Relaxed point defects in In3AsP2 (Cc)

Each is one defect in a periodic cell, named by the atoms that it adds and removes. Nearby atoms may have rearranged, and its site needn't be the most stable one. Unless it was free, the lattice is the bulk crystal's, which may come from another functional.

One In vacancy (As8In23P16, charge +1), relaxed in r2SCAN+rVV10:
47
Lattice="-6.0694 6.312 6.8676 -6.0694 -6.312 6.8676 8.5021 6.312 6.8702" pbc="T T T"
In -1.152 -1.08 3.425
As -1.263 3.222 3.523
P -2.244 1.133 4.206
P 1.07 3.146 4.189
In -2.36 5.375 6.711
In -2.395 1.142 6.817
In 1.219 3.24 6.818
In -6.074 -5.255 6.942
In -2.369 -2.98 6.865
In -6.003 3.18 6.948
In 4.897 5.23 6.946
In -6.078 -1.045 7.015
P -3.62 -0.936 7.705
P 3.617 3.181 7.74
P -3.544 3.26 7.656
P 0.003 5.316 7.673
As 0.059 1.086 7.754
P 7.323 5.258 7.752
In -3.753 -0.995 10.264
In -3.608 3.087 10.279
In 3.663 3.231 10.329
In -0.088 5.314 10.281
In -3.58 7.413 10.336
In 0.043 1.118 10.381
In 3.73 7.508 10.397
In -7.632 0.816 10.642
P -5 1.043 11.141
As -1.249 -1.039 11.182
P -8.501 3.224 11.188
P -1.182 3.186 11.237
As -4.756 5.251 11.22
As 2.403 5.353 11.23
P -1.165 7.461 11.181
P 2.576 9.625 11.242
P 2.461 1.158 11.25
In -4.854 1.101 13.699
In -1.205 7.425 13.745
In -1.139 3.232 13.833
In -4.731 5.23 13.871
As -9.645 1.146 14.574
As -2.402 1.087 14.641
P -6.025 3.181 14.623
P -2.302 5.324 14.711
As 1.192 7.384 14.807
P 1.277 3.121 14.851
In -5.942 3.201 17.178
In -2.229 5.464 17.3

One In vacancy (As8In23P16, charge -1), relaxed in r2SCAN+rVV10:
47
Lattice="-6.0694 6.312 6.8676 -6.0694 -6.312 6.8676 8.5021 6.312 6.8702" pbc="T T T"
In -1.257 -1.043 3.408
P -2.359 1.093 4.281
P 1.247 3.192 4.281
In -2.399 -3.034 6.857
In -2.466 0.984 6.864
In 1.298 3.207 6.857
In 4.904 5.207 6.928
In -6.11 3.061 6.954
In -2.375 5.204 6.982
P -3.81 -1.046 7.558
As 0.046 1.064 7.739
P -3.616 3.117 7.737
P 7.343 5.26 7.714
P 3.695 3.133 7.782
P 0.078 5.252 7.81
In -3.696 -1.052 10.135
In -7.223 -3.183 10.153
In -7.234 1.085 10.182
In -3.563 3.094 10.305
In 0.079 9.405 10.321
In 0.075 1.117 10.383
In 3.681 3.182 10.388
In 0.073 5.264 10.432
In -3.565 7.423 10.368
In 3.677 7.353 10.439
As -1.212 -1.063 11.132
P -4.827 1.028 11.137
P -8.431 3.136 11.14
As -8.407 -1.06 11.195
P 2.49 1.058 11.215
P -1.168 3.174 11.242
As -4.816 5.246 11.169
P -1.155 7.362 11.245
P 2.477 9.48 11.221
As 2.513 5.26 11.517
In -4.874 1.039 13.723
In 2.334 1.172 13.805
In -4.763 5.203 13.812
In -1.011 3.205 13.854
In -1.047 7.365 13.865
As 1.501 6.957 14.433
P 1.432 3.449 14.49
As -9.676 1.085 14.597
As -2.391 1.065 14.634
P -6.039 3.136 14.609
P -2.347 5.267 14.642
In -2.416 5.261 17.218

One In vacancy (As8In23P16, charge -3), relaxed in r2SCAN+rVV10:
47
Lattice="-6.0694 6.312 6.8676 -6.0694 -6.312 6.8676 8.5021 6.312 6.8702" pbc="T T T"
In -1.246 -1.045 3.431
P -2.396 1.062 4.32
P 1.243 3.196 4.288
In 1.31 3.219 6.846
In -2.385 -2.999 6.903
In -2.464 0.949 6.906
In -6.099 3.067 6.946
In -2.392 5.199 6.941
In 4.934 5.211 6.947
P -3.814 -1.053 7.632
As 0.055 1.085 7.746
P -3.618 3.109 7.74
P 0.042 5.256 7.748
P 7.364 5.266 7.738
P 3.706 3.121 7.753
In -7.244 -3.221 10.184
In -3.635 -1.049 10.151
In -7.243 1.115 10.205
In -3.558 3.083 10.304
In 3.657 3.24 10.341
In 0.154 5.263 10.339
In 0.089 9.399 10.329
In 0.087 1.121 10.386
In 3.642 7.28 10.398
In -3.558 7.436 10.356
P -4.829 1.027 11.149
As -8.434 -1.063 11.184
As -1.173 -1.065 11.176
P 2.501 1.079 11.205
P -8.457 3.159 11.181
P -1.16 3.2 11.204
As -4.807 5.247 11.174
P -1.153 7.338 11.204
P 2.49 9.457 11.212
As 2.473 5.237 11.542
In -4.849 1.033 13.707
In 2.352 1.177 13.796
In -1.025 3.214 13.809
In -4.775 5.208 13.814
In -1.064 7.358 13.813
P 1.387 3.41 14.541
As 1.441 7.017 14.495
As -9.673 1.092 14.594
As -2.375 1.081 14.614
P -6.018 3.121 14.618
P -2.366 5.266 14.63
In -2.43 5.258 17.208

One In vacancy (As8In23P16, charge -2, atomic moments summing to 0.6 μB), relaxed in r2SCAN+rVV10:
47
Lattice="-6.0694 6.312 6.8676 -6.0694 -6.312 6.8676 8.5021 6.312 6.8702" pbc="T T T"
In -1.252 -1.043 3.415
P -2.366 1.084 4.299
P 1.244 3.196 4.282
In -2.393 -3.018 6.876
In -2.466 0.966 6.882
In 1.306 3.213 6.851
In 4.918 5.208 6.933
In -6.109 3.058 6.955
In -2.381 5.2 6.97
P -3.821 -1.052 7.575
As 0.048 1.075 7.74
P -3.62 3.11 7.739
P 7.351 5.262 7.723
P 3.699 3.131 7.776
P 0.067 5.253 7.794
In -3.674 -1.051 10.128
In -7.228 -3.193 10.158
In -7.232 1.092 10.185
In -3.563 3.088 10.305
In 0.084 9.403 10.322
In 0.081 1.117 10.38
In 3.681 3.19 10.373
In 0.089 5.266 10.404
In 3.677 7.339 10.428
In -3.564 7.429 10.36
As -1.202 -1.065 11.147
P -4.828 1.024 11.144
As -8.415 -1.061 11.195
P 2.491 1.064 11.217
P -8.435 3.142 11.157
P -1.168 3.179 11.231
As -4.815 5.246 11.172
P -1.161 7.359 11.234
P 2.48 9.474 11.224
As 2.498 5.252 11.501
In -4.858 1.035 13.717
In 2.341 1.178 13.805
In -1.015 3.211 13.839
In -4.767 5.205 13.813
In -1.052 7.362 13.847
P 1.414 3.444 14.504
As 1.472 6.975 14.456
As -9.677 1.089 14.595
As -2.383 1.068 14.633
P -6.031 3.128 14.611
P -2.357 5.267 14.641
In -2.418 5.261 17.217

One As vacancy (As7In24P16, charge +1), relaxed in r2SCAN+rVV10:
47
Lattice="-6.0694 6.312 6.8676 -6.0694 -6.312 6.8676 8.5021 6.312 6.8702" pbc="T T T"
In -1.2 -1.061 3.472
In -1.142 3.115 3.481
P 1.284 3.101 4.243
P -2.373 1.046 4.358
In -2.257 -2.852 6.806
In 1.321 3.153 6.819
In -2.246 4.931 6.847
In -6.059 -1.1 6.941
In -2.384 1.043 6.908
In -6.052 3.208 6.884
In 4.971 5.247 6.934
In -5.71 -5.253 7.157
P 3.706 3.165 7.738
P 0.079 5.252 7.74
P -3.645 -1.012 7.793
As 0.097 1.064 7.826
P -3.648 3.088 7.798
P 7.395 5.313 7.794
In -3.712 7.418 9.802
In -7.234 1.112 10.325
In 3.656 3.094 10.3
In -0.018 5.289 10.319
In 0.058 9.386 10.315
In -3.639 -1.067 10.355
In -3.565 3.114 10.365
In 3.72 7.417 10.4
In 0.146 1.107 10.486
P -1.338 7.364 11.004
As -4.77 5.319 11.111
As -1.145 -1.067 11.185
As -8.506 -1.03 11.166
P -4.829 1.044 11.152
P -8.503 3.15 11.181
P -1.15 3.176 11.202
As 2.457 5.256 11.191
P 2.455 9.479 11.193
P 2.566 1.054 11.372
In -1.322 7.36 13.618
In -4.852 1.036 13.694
In -1.097 3.167 13.755
In -4.764 5.246 13.751
As -2.388 1.063 14.637
P -6.005 3.125 14.598
P -2.364 5.235 14.607
As 1.167 7.379 14.564
P 1.314 3.096 14.668
In -2.493 5.281 17.17

One As vacancy (As7In24P16, charge +3), relaxed in r2SCAN+rVV10:
47
Lattice="-6.0694 6.312 6.8676 -6.0694 -6.312 6.8676 8.5021 6.312 6.8702" pbc="T T T"
In -1.245 -1.007 3.43
In -1.163 3.085 3.449
P -2.399 1.057 4.33
P 1.239 3.228 4.313
In -2.126 -2.715 6.708
In -2.132 4.798 6.746
In -6.006 3.181 6.825
In -6.014 -1.081 6.88
In -2.425 1.037 6.882
In 1.311 3.219 6.901
In 4.9 5.194 6.934
As 0.06 1.06 7.711
P -3.628 -1.047 7.775
P -3.632 3.11 7.777
P 3.7 3.123 7.756
P 7.338 5.216 7.76
P 0.078 5.3 7.768
In -3.575 -1.039 10.328
In 0.091 1.107 10.316
In -3.495 3.076 10.33
In 3.688 3.15 10.303
In -0.012 5.239 10.325
In 3.707 7.422 10.349
In 0.058 9.444 10.325
In -7.157 1.122 10.352
In -3.597 7.405 10.849
As -8.469 -1.022 11.12
P -8.464 3.16 11.139
As -1.129 -1.042 11.189
P -4.776 1.046 11.16
P 2.518 1.051 11.153
P -1.128 3.155 11.198
As -4.832 5.18 11.153
As 2.465 5.272 11.16
P -1.14 7.362 11.176
P 2.458 9.468 11.168
In 1.976 1.045 13.578
In -4.805 1.043 13.687
In -1.157 3.213 13.749
In -4.763 5.194 13.806
In -1.19 7.356 13.762
As -2.362 1.063 14.613
P -5.995 3.093 14.63
P 1.268 3.178 14.641
P -2.366 5.265 14.617
As 1.273 7.377 14.617
In -2.461 5.221 17.161

One As vacancy (As7In24P16, charge -1), relaxed in r2SCAN+rVV10:
47
Lattice="-6.0694 6.312 6.8676 -6.0694 -6.312 6.8676 8.5021 6.312 6.8702" pbc="T T T"
In -1.093 3.052 3.402
In -1.173 -1.151 3.559
P -2.35 1.008 4.319
P 1.29 3.217 4.305
In -5.6 -5.651 6.912
In -2.383 1.044 6.874
In -6.016 3.094 6.916
In 1.158 3.319 6.887
In 4.946 5.205 6.933
In -2.884 5.418 6.944
In -6.047 -1.171 6.972
In -2.512 -3.258 7.318
As 0.115 1.056 7.741
P -0.239 5.379 7.693
P -3.629 -0.981 7.773
P -3.607 3.079 7.754
P 3.618 3.189 7.776
P 7.335 5.153 7.834
In -3.392 7.792 9.814
In -3.685 -0.946 10.323
In -3.579 3.17 10.309
In -0.025 5.298 10.256
In -7.289 1.104 10.407
In 0.124 1.081 10.386
In 3.744 3.103 10.363
In 3.73 7.396 10.389
As -4.659 5.5 10.957
P -1.169 7.427 11.103
As -8.445 -1.125 11.175
As -1.167 -1.064 11.175
P 2.553 0.994 11.201
P -4.847 1.137 11.204
P -1.134 3.162 11.157
As 2.445 5.245 11.191
P 2.526 9.498 11.206
P -8.499 3.101 11.459
In -4.703 5.263 13.623
In -0.979 3.093 13.713
In -1.321 7.396 13.684
In -4.921 1.08 13.762
P -2.3 5.172 14.519
As -2.393 1.052 14.62
P 1.49 2.864 14.573
P -5.999 3.239 14.572
As 1.158 7.317 14.628
In -5.907 3.145 17.141
In -2.372 5.247 17.076

One As vacancy (As7In24P16, charge -3), relaxed in r2SCAN+rVV10:
47
Lattice="-6.0694 6.312 6.8676 -6.0694 -6.312 6.8676 8.5021 6.312 6.8702" pbc="T T T"
In -1.166 -1.094 3.448
In -1.103 3.14 3.441
P 1.355 3.057 4.22
P -2.355 1.044 4.297
In -5.418 -5.258 6.766
In 1.246 3.263 6.793
In -2.444 1.054 6.854
In -6.028 3.211 6.928
In 5.033 5.251 6.914
In -6.04 -1.105 6.986
In -2.858 -3.445 7.208
In -2.874 5.579 7.311
As 0.068 1.057 7.671
P 3.689 3.21 7.705
P -0.134 5.264 7.701
P 7.457 5.388 7.732
P -3.614 -1.013 7.756
P -3.613 3.113 7.759
In -3.251 7.447 9.786
In -3.682 -1.045 10.31
In 0.077 1.104 10.292
In -3.62 3.111 10.318
In 3.784 3.098 10.273
In 0.04 5.26 10.259
In 0.119 9.412 10.269
In 3.726 7.409 10.375
In -7.279 1.091 10.453
P 2.492 1.046 11.069
As -4.704 5.388 11.088
As -1.155 -1.06 11.151
P -4.828 1.05 11.231
P -1.163 3.163 11.157
As 2.503 5.222 11.197
P -1.08 7.359 11.215
P 2.504 9.501 11.2
P -8.465 3.177 11.341
As -8.456 -1.08 11.374
In -1.035 3.159 13.724
In -4.83 5.131 13.72
In -4.937 1.034 13.796
In -1.265 7.355 13.757
As -2.396 1.061 14.605
P 1.383 3.006 14.592
P -6.195 3.115 14.58
P -2.376 5.181 14.577
As 1.211 7.379 14.68
In -2.344 5.261 17.144

One As vacancy (As7In24P16, charge +2, atomic moments summing to 0.4 μB), relaxed in r2SCAN+rVV10:
47
Lattice="-6.0694 6.312 6.8676 -6.0694 -6.312 6.8676 8.5021 6.312 6.8702" pbc="T T T"
In -1.233 -1.05 3.47
In -1.158 3.105 3.473
P -2.383 1.05 4.337
P 1.255 3.187 4.284
In -2.241 -2.862 6.801
In -2.21 4.906 6.816
In -6.029 -1.081 6.913
In -2.391 1.035 6.884
In -6.017 3.185 6.854
In 1.312 3.192 6.858
In 4.942 5.225 6.927
P 3.701 3.151 7.742
P -3.633 -1.025 7.783
As 0.081 1.064 7.764
P -3.632 3.092 7.783
P 7.363 5.241 7.789
P 0.077 5.28 7.752
In -3.609 -1.039 10.336
In -7.192 1.119 10.336
In -3.527 3.093 10.338
In 3.678 3.121 10.294
In 0.004 5.259 10.316
In 0.076 9.42 10.315
In 0.099 1.103 10.393
In -3.607 7.423 10.357
In 3.715 7.419 10.371
As -8.487 -1.019 11.15
As -4.805 5.238 11.13
P -1.194 7.363 11.118
As -1.139 -1.062 11.183
P -4.8 1.052 11.161
P 2.523 1.051 11.224
P -8.49 3.141 11.179
P -1.138 3.171 11.192
As 2.474 5.261 11.177
P 2.468 9.478 11.181
In -4.825 1.046 13.697
In -1.128 3.19 13.741
In -1.263 7.359 13.704
In 2.338 1.05 13.759
In -4.774 5.219 13.771
As -2.369 1.065 14.622
P -6.006 3.11 14.614
P -2.372 5.245 14.605
As 1.217 7.381 14.592
P 1.281 3.159 14.66
In -2.47 5.251 17.155

One As vacancy (As7In24P16, charge -2, atomic moments summing to 0.5 μB), relaxed in r2SCAN+rVV10:
47
Lattice="-6.0694 6.312 6.8676 -6.0694 -6.312 6.8676 8.5021 6.312 6.8702" pbc="T T T"
In -1.101 3.119 3.444
In -1.169 -1.114 3.493
P 1.344 3.095 4.228
P -2.349 1.033 4.306
In 1.226 3.272 6.812
In -5.526 -5.377 6.871
In -2.409 1.054 6.86
In -6.024 3.168 6.922
In 4.995 5.235 6.918
In -6.039 -1.114 6.977
In -2.721 -3.355 7.242
In -2.864 5.512 7.217
As 0.096 1.061 7.714
P 3.667 3.199 7.727
P -0.148 5.293 7.696
P -3.621 -0.984 7.76
P -3.615 3.086 7.759
P 7.408 5.302 7.772
In -3.335 7.532 9.751
In -3.679 -1.016 10.309
In 0.105 1.096 10.35
In -3.602 3.117 10.314
In 3.769 3.104 10.304
In 0.026 5.266 10.252
In -7.288 1.091 10.43
In 3.732 7.408 10.379
As -4.686 5.414 11.039
P 2.534 1.031 11.146
P -1.13 7.38 11.132
As -1.156 -1.064 11.156
P -4.838 1.071 11.216
P -1.15 3.164 11.16
As 2.486 5.234 11.193
P 2.51 9.498 11.2
As -8.457 -1.087 11.332
P -8.479 3.146 11.378
In -1.024 3.143 13.72
In -4.784 5.184 13.693
In -1.3 7.369 13.702
In -4.929 1.049 13.778
As -2.393 1.06 14.608
P 1.408 2.984 14.599
P -6.12 3.162 14.57
P -2.35 5.184 14.561
As 1.174 7.36 14.648
In -5.933 3.118 17.128
In -2.349 5.254 17.131

One As vacancy (As7In24P16, charge -4, atomic moments summing to 0.5 μB), relaxed in r2SCAN+rVV10:
47
Lattice="-6.0694 6.312 6.8676 -6.0694 -6.312 6.8676 8.5021 6.312 6.8702" pbc="T T T"
In -1.188 -1.099 3.43
In -1.127 3.146 3.429
P -2.355 1.043 4.317
P 1.312 3.084 4.262
In 1.243 3.256 6.822
In -5.454 -5.261 6.91
In -2.5 1.045 6.898
In -5.974 3.24 6.93
In 4.997 5.216 6.922
In -5.989 -1.139 6.982
In -2.785 5.753 7.255
P -3.556 -1.133 7.724
As 0.039 1.06 7.691
P -3.548 3.222 7.719
P 3.684 3.159 7.718
P -0.08 5.266 7.713
P 7.408 5.363 7.724
In -3.411 7.45 9.779
In -3.686 -1.068 10.277
In 0.089 1.105 10.315
In -3.622 3.135 10.276
In 3.775 3.073 10.288
In 0.026 5.285 10.268
In 0.107 9.392 10.282
In -7.267 1.09 10.411
In 3.735 7.412 10.377
P 2.483 1.045 11.149
As -4.743 5.366 11.122
As -1.166 -1.067 11.154
P -4.809 1.052 11.199
P -1.173 3.174 11.156
As 2.501 5.222 11.19
P -1.153 7.363 11.193
P 2.505 9.503 11.2
As -8.448 -1.075 11.334
P -8.454 3.171 11.293
In -1.069 3.19 13.727
In -4.83 5.146 13.746
In -1.21 7.353 13.734
In -4.91 1.04 13.782
In -8.839 2.685 14.023
As -2.381 1.062 14.603
P 1.334 3.03 14.587
P -6.142 3.12 14.597
P -2.379 5.227 14.588
As 1.279 7.375 14.64
In -2.356 5.285 17.157

One P vacancy (As8In24P15, charge -4, atomic moments summing to 0.5 μB), relaxed in r2SCAN+rVV10:
47
Lattice="-6.0694 6.312 6.8676 -6.0694 -6.312 6.8676 8.5021 6.312 6.8702" pbc="T T T"
In -0.594 3.085 3.428
In -1.174 -1.02 3.49
In 2.107 1.619 3.805
P -2.309 1.142 4.27
In 1.437 3.246 6.378
In -2.392 1.002 6.846
In -6.002 -5.248 6.857
In -2.398 -3.115 6.929
In -5.939 -1.127 6.913
In -5.977 3.199 6.887
In -2.352 5.243 6.916
In 4.959 5.179 6.895
As 0.111 1.171 7.696
P -3.574 3.12 7.746
P 0.083 5.181 7.727
P -3.576 -1.041 7.848
P 3.707 3.138 7.784
P 7.364 5.274 7.763
In 0.041 1.049 10.323
In -3.648 3.074 10.334
In 3.741 3.107 10.324
In -0.052 5.316 10.277
In -7.213 1.065 10.429
In 3.772 7.431 10.353
In 0.013 9.425 10.359
In -4.068 -1.552 10.562
As -8.382 -1.192 11.138
As -1.311 -1.066 11.144
P -1.184 3.165 11.128
As -4.734 5.331 11.134
P -4.78 0.951 11.166
P 2.488 1.026 11.16
P -8.425 3.179 11.221
As 2.474 5.273 11.154
P -1.284 7.375 11.167
P 2.466 9.485 11.18
In -4.898 1.018 13.722
In -1.135 3.207 13.683
In -1.191 7.378 13.72
In -4.838 5.233 13.757
As -2.378 1.06 14.589
P -6.02 3.134 14.64
P 1.253 3.133 14.56
P -2.387 5.255 14.591
As 1.286 7.354 14.637
As -9.655 1.056 14.757
In -2.366 5.248 17.164

One interstitial In atom (As8In25P16, charge +1), relaxed in r2SCAN+rVV10:
49
Lattice="-6.0694 6.312 6.8676 -6.0694 -6.312 6.8676 8.5021 6.312 6.8702" pbc="T T T"
In -1.15 -0.979 3.412
P 1.154 3.174 4.063
P -2.404 1.048 4.285
In 1.249 3.19 6.547
In -2.46 1.057 6.825
In -6.035 -1.105 6.942
In -6.017 3.213 6.88
In -2.376 5.181 6.897
In 4.896 5.196 7.025
P -3.602 -1.043 7.689
As 0.007 1.044 7.725
P -3.622 3.131 7.735
P 0.028 5.249 7.735
P 7.325 5.268 7.745
P 3.632 3.14 7.822
In 1.284 3.167 9.456
In -7.353 -3.201 10.207
In -3.705 -1.026 10.215
In -7.174 1.06 10.34
In -3.595 3.099 10.288
In -3.626 7.411 10.26
In 0.113 9.415 10.309
In -0.162 5.491 10.397
In 3.695 7.437 10.354
In -0.111 0.85 10.469
In 4.008 3.11 10.489
As -8.478 -1.05 11.157
P -4.793 1.038 11.177
P 2.45 1.059 11.177
P -1.198 3.173 11.151
As -4.776 5.264 11.169
As 2.468 5.274 11.192
P 2.468 9.5 11.201
As -1.322 -1.243 11.27
P -8.21 3.196 11.259
P -1.296 7.518 11.26
In -4.868 1.027 13.729
In 2.406 1.052 13.731
In -1.202 3.216 13.694
In -8.377 3.216 13.805
In -4.794 5.207 13.784
In -1.25 7.378 13.817
As -9.661 1.056 14.534
P 1.198 3.134 14.547
As -2.401 1.076 14.608
P -5.99 3.129 14.65
P -2.399 5.26 14.621
As 1.244 7.384 14.606
In -2.449 5.277 17.173

One interstitial In atom (As8In25P16, charge +3), relaxed in r2SCAN+rVV10:
49
Lattice="-6.0694 6.312 6.8676 -6.0694 -6.312 6.8676 8.5021 6.312 6.8702" pbc="T T T"
In -1.131 -0.99 3.406
In -1.272 3.11 3.386
P 1.184 3.184 4.095
P -2.37 1.029 4.32
In 1.258 3.213 6.551
In -6.017 -1.108 6.932
In -2.438 1.085 6.864
In -5.996 3.209 6.881
In -2.352 5.173 6.936
In 4.896 5.214 7.05
P -3.585 -1.032 7.685
P 7.332 5.252 7.736
As 0.07 1.087 7.79
P -3.607 3.14 7.755
P 0.078 5.238 7.806
P 3.59 3.139 7.851
In 1.262 3.171 9.49
In -3.687 -1.012 10.212
In -7.134 1.057 10.325
In -3.558 3.109 10.289
In -3.619 7.404 10.278
In 3.751 7.431 10.321
In 0.206 9.415 10.264
In -0.183 5.55 10.44
In -0.106 0.792 10.518
In 4.022 3.079 10.487
P 2.45 1.066 11.145
P -1.102 3.174 11.124
As 2.451 5.231 11.14
As -8.433 -1.034 11.195
P -4.752 1.053 11.197
P -8.216 3.184 11.242
As -4.754 5.256 11.197
P 2.538 9.488 11.204
As -1.297 -1.317 11.285
P -1.275 7.594 11.278
In -4.82 1.047 13.743
In 2.426 1.037 13.734
In -1.079 3.22 13.705
In -8.398 3.21 13.801
In -4.739 5.2 13.807
In -1.245 7.364 13.842
As -9.649 1.048 14.549
As -2.357 1.11 14.586
P -5.996 3.136 14.618
P 1.279 3.128 14.587
P -2.349 5.23 14.612
As 1.259 7.387 14.588
In -2.382 5.258 17.156

One interstitial In atom (As8In25P16, charge -1), loosely relaxed in r2SCAN+rVV10:
49
Lattice="-6.0694 6.312 6.8676 -6.0694 -6.312 6.8676 8.5021 6.312 6.8702" pbc="T T T"
In -1.112 -0.978 3.446
P 1.08 3.161 3.852
P -2.414 1.041 4.272
In 1.474 3.24 6.359
In -2.394 1.052 6.815
In -5.998 3.208 6.907
In -2.318 5.162 6.903
In -6.015 -1.128 6.951
In 4.915 5.186 7.07
P -3.562 -1.027 7.679
As 0.072 1.133 7.684
P -3.597 3.116 7.725
P 0.075 5.189 7.741
P 7.359 5.274 7.775
P 3.737 3.138 7.962
In 1.391 3.175 9.368
In -7.424 -3.207 10.134
In -3.711 -1.045 10.201
In -3.608 7.419 10.245
In -3.57 3.097 10.281
In -0.094 0.862 10.417
In -7.14 1.073 10.38
In -0.158 5.493 10.385
In 3.663 7.402 10.394
In 0.108 9.424 10.397
In 4.162 3.087 10.556
P -1.173 3.174 11.119
As -8.468 -1.049 11.156
P -4.755 1.03 11.198
P 2.452 1.099 11.193
As 2.468 5.22 11.203
As -4.731 5.267 11.187
P 2.488 9.504 11.237
As -1.332 -1.209 11.307
P -1.298 7.507 11.32
P -8.067 3.209 11.393
In 2.421 1.061 13.742
In -1.254 3.211 13.654
In -4.871 0.993 13.764
In -4.805 5.239 13.818
In -8.299 3.216 13.913
In -1.234 7.383 13.881
As -9.62 1.034 14.517
P 1.142 3.131 14.487
As -2.4 1.069 14.64
As 1.277 7.367 14.64
P -5.913 3.123 14.732
P -2.4 5.258 14.654
In -2.461 5.309 17.215

One interstitial In atom (As8In25P16, charge -3), loosely relaxed in r2SCAN+rVV10:
49
Lattice="-6.0694 6.312 6.8676 -6.0694 -6.312 6.8676 8.5021 6.312 6.8702" pbc="T T T"
In -1.327 -0.997 3.385
P 1.051 3.319 4.183
P -2.491 1.121 4.312
In 1.537 3.528 6.727
In -5.634 -1.37 6.781
In -2.486 1.197 6.877
In -2.39 5.304 6.909
In 4.322 4.722 7.133
P -3.335 -1.063 7.747
As -0.01 1.316 7.692
P -3.664 3.286 7.734
P 7.048 5.293 7.704
P -0.006 5.327 7.764
As -6.208 0.959 7.958
In -7.406 -3.107 10.235
In -3.727 -0.933 10.268
In -0.116 1.113 10.308
In -7.409 1.19 10.254
In 3.802 2.958 10.268
In -3.738 3.144 10.305
In -3.784 7.542 10.273
In -0.138 5.306 10.355
In 3.596 7.447 10.361
In -0.116 9.473 10.416
As 2.464 5.141 11.035
As -8.656 -0.978 11.122
P 2.298 1.077 11.173
P -1.327 3.195 11.159
As -4.943 5.329 11.184
P -1.403 7.41 11.197
P 2.322 9.481 11.241
As -1.312 -1.019 11.33
P -4.944 1.099 11.253
P -8.434 3.244 11.351
In 0.033 6.307 13.572
In -2.673 7.722 13.64
In 2.235 1 13.738
In -1.238 3.276 13.719
In -4.746 1.059 13.8
In -8.292 3.126 13.847
In -5.093 5.274 13.841
In 2.373 9.649 13.794
As -9.819 1.11 14.537
As -2.282 1.018 14.629
P 1.215 3.194 14.553
P -2.649 5.256 14.592
P -5.977 3.08 14.742
P -0.846 8.765 15.1
In -2.667 5.274 17.142

One interstitial In atom (As8In25P16, charge +2, atomic moments summing to 0.6 μB), relaxed in r2SCAN+rVV10:
49
Lattice="-6.0694 6.312 6.8676 -6.0694 -6.312 6.8676 8.5021 6.312 6.8702" pbc="T T T"
In -1.155 -0.984 3.404
P 1.157 3.178 4.068
P -2.401 1.04 4.298
In 1.239 3.196 6.536
In -2.461 1.072 6.84
In -6.04 -1.104 6.931
In -6.019 3.213 6.877
In -2.376 5.173 6.911
In 4.881 5.204 7.035
P -3.607 -1.036 7.682
P -3.629 3.134 7.743
P 7.315 5.263 7.734
As 0.025 1.064 7.752
P 3.597 3.138 7.832
P 0.041 5.236 7.765
In 1.272 3.165 9.461
In -7.361 -3.199 10.225
In -3.708 -1.018 10.21
In -7.168 1.059 10.327
In -3.591 3.105 10.286
In -3.631 7.406 10.261
In 3.707 7.438 10.336
In 0.143 9.415 10.285
In -0.184 5.514 10.415
In -0.128 0.825 10.49
In 4.008 3.101 10.488
P -1.166 3.172 11.135
As -8.472 -1.041 11.17
P -4.788 1.045 11.185
P 2.435 1.07 11.154
P -8.221 3.19 11.248
As -4.78 5.262 11.18
As 2.449 5.254 11.162
P 2.489 9.498 11.199
As -1.322 -1.277 11.275
P -1.296 7.55 11.263
In -4.859 1.033 13.734
In 2.402 1.049 13.727
In -1.156 3.217 13.696
In -8.4 3.214 13.8
In -4.781 5.203 13.793
In -1.26 7.37 13.824
As -9.667 1.05 14.533
As -2.394 1.092 14.595
P -6.006 3.13 14.631
P 1.224 3.135 14.562
P -2.388 5.245 14.612
As 1.238 7.388 14.592
In -2.434 5.272 17.159

One interstitial In atom (As8In25P16, charge -2, atomic moments summing to 0.5 μB), loosely relaxed in r2SCAN+rVV10:
49
Lattice="-6.0694 6.312 6.8676 -6.0694 -6.312 6.8676 8.5021 6.312 6.8702" pbc="T T T"
In -1.318 -1.001 3.385
P 1.069 3.287 4.167
P -2.467 1.114 4.314
In 1.474 3.648 6.702
In -5.703 -1.359 6.769
In -2.458 1.178 6.877
In -6.072 3.4 6.897
In -2.453 5.324 6.87
In 4.321 4.738 7.054
P -3.386 -1.062 7.713
As 0.023 1.313 7.71
P -3.642 3.272 7.74
P 7.045 5.291 7.708
P -0.082 5.371 7.739
As -6.282 0.989 7.883
In -7.387 -3.124 10.218
In -3.715 -0.979 10.236
In -0.092 1.086 10.325
In -7.297 1.198 10.295
In 3.788 2.943 10.324
In -3.697 3.151 10.313
In -0.122 5.267 10.299
In -3.725 7.493 10.328
In 3.62 7.43 10.386
In -0.058 9.423 10.434
As 2.447 5.141 11.033
As -8.601 -0.965 11.093
P 2.32 1.04 11.191
P -1.294 3.18 11.174
As -4.936 5.304 11.195
P 2.377 9.491 11.223
As -1.3 -1.068 11.283
P -4.871 1.081 11.251
P -8.42 3.225 11.335
P -1.309 7.348 11.265
In -2.837 7.773 13.647
In -1.269 3.201 13.727
In -0.133 6.507 13.738
In 2.236 1.01 13.758
In -4.774 1.074 13.805
In -8.307 3.137 13.839
In -5.081 5.256 13.845
P 1.175 3.207 14.536
As -2.319 0.976 14.646
As -9.825 1.125 14.577
P -2.602 5.245 14.561
P -5.994 3.084 14.756
P -0.955 8.818 15.083
In -2.604 5.275 17.117
